Relaxed surfaces of MnCo2Ga4 (R-3m)

Miller indices refer to the conventional cell with roughly a = 4.1 Å, c = 19.8 Å. A slab's termination, or an adsorbate's site, needn't be the most stable one. Unless it was free, the lattice is the bulk crystal's, which may come from another functional.

A (0001) slab (4 Co, 8 Ga and 2 Mn atoms), relaxed in RPBE:
14
Lattice="4.15 0 0 -2.075 3.594 0 0 0 26.155" pbc="T T F"
Ga 0 2.396 7.183
Co 0 0 8.24
Ga 2.075 1.198 8.615
Mn 0 2.396 9.824
Ga 0 0 10.823
Co 2.075 1.198 11.245
Ga 0 2.396 12.426
Ga 2.075 1.198 13.729
Co 0 2.396 14.911
Ga 0 0 15.332
Mn 2.075 1.198 16.331
Ga 0 2.396 17.54
Co 0 0 17.915
Ga 2.075 1.198 18.972

A (0001) slab with N added as an adsorbate (12 Co, 24 Ga, 6 Mn and 1 N atoms, net moment 1.2 μB), relaxed in RPBE with the first 30 atoms held:
43
Lattice="0 7.1881 0 -6.2251 3.594 0 0 0 26.155" pbc="T T F"
Ga -4.15 2.396 5.933
Ga 0 2.396 5.933
Ga -2.075 5.99 5.933
Co 0 0 6.99
Co -2.075 3.594 6.99
Co -4.15 7.188 6.99
Ga -2.075 1.198 7.365
Ga -4.15 4.792 7.365
Ga 0 4.792 7.365
Mn -4.15 2.396 8.574
Mn 0 2.396 8.574
Mn -2.075 5.99 8.574
Ga 0 0 9.573
Ga -2.075 3.594 9.573
Ga -4.15 7.188 9.573
Co -2.075 1.198 9.995
Co -4.15 4.792 9.995
Co 0 4.792 9.995
Ga -4.15 2.396 11.176
Ga 0 2.396 11.176
Ga -2.075 5.99 11.176
Ga -2.075 1.198 12.479
Ga -4.15 4.792 12.479
Ga 0 4.792 12.479
Co -4.15 2.396 13.661
Co 0 2.396 13.661
Co -2.075 5.99 13.661
Ga 0 0 14.082
Ga -2.075 3.594 14.082
Ga -4.15 7.188 14.082
Mn -6.219 8.42 15.048
Mn -2.102 8.364 15.048
Mn -4.095 4.76 15.335
Ga -0.154 2.485 16.155
Ga -1.998 6 16.262
Ga -4.121 9.512 16.262
Co -6.144 3.649 16.648
Co -4.157 7.09 16.648
Co -2.075 3.594 16.708
N -4.877 5.212 17.056
Ga -2.119 8.329 17.698
Ga -6.198 8.453 17.698
Ga -3.6 4.475 18.419

A (0001) slab (12 Co, 24 Ga and 6 Mn atoms), relaxed in RPBE with the first 30 atoms held:
42
Lattice="0 7.1881 0 -6.2251 3.594 0 0 0 26.155" pbc="T T F"
Ga -4.15 2.396 5.933
Ga 0 2.396 5.933
Ga -2.075 5.99 5.933
Co 0 0 6.99
Co -2.075 3.594 6.99
Co -4.15 7.188 6.99
Ga -2.075 1.198 7.365
Ga -4.15 4.792 7.365
Ga 0 4.792 7.365
Mn -4.15 2.396 8.574
Mn 0 2.396 8.574
Mn -2.075 5.99 8.574
Ga 0 0 9.573
Ga -2.075 3.594 9.573
Ga -4.15 7.188 9.573
Co -2.075 1.198 9.995
Co -4.15 4.792 9.995
Co 0 4.792 9.995
Ga -4.15 2.396 11.176
Ga 0 2.396 11.176
Ga -2.075 5.99 11.176
Ga -2.075 1.198 12.479
Ga -4.15 4.792 12.479
Ga 0 4.792 12.479
Co -4.15 2.396 13.661
Co 0 2.396 13.661
Co -2.075 5.99 13.661
Ga 0 0 14.082
Ga -2.075 3.594 14.082
Ga -4.15 7.188 14.082
Mn -2.069 1.2 15.074
Mn -4.149 4.792 15.077
Mn -6.224 8.38 15.074
Ga -6.22 5.987 16.317
Ga -2.066 5.99 16.275
Ga -4.145 9.577 16.275
Co -6.216 3.591 16.66
Co -2.071 3.592 16.667
Co -4.143 7.182 16.66
Ga -4.126 4.778 17.717
Ga -6.218 8.396 17.716
Ga -2.08 8.375 17.716
